Relaxed structures from a DFT study of Nb3Si2 (P4/mbm)

They can include metastable forms and reference structures, such as a clean host or a free molecule. Learned potentials proposed many of the starting structures, and made any amorphous part.

A crystal (Nb3Si2), relaxed in rev-vdW-DF2:
{"group": "P4/mbm", "cell": {"a": 6.736, "c": 3.502}, "sites": [["Nb", "2a", 0, 0, 0], ["Nb", "4h", 0.1714, 0.3286, 0.5], ["Si", "4g", 0.1279, 0.6279, 0]]}
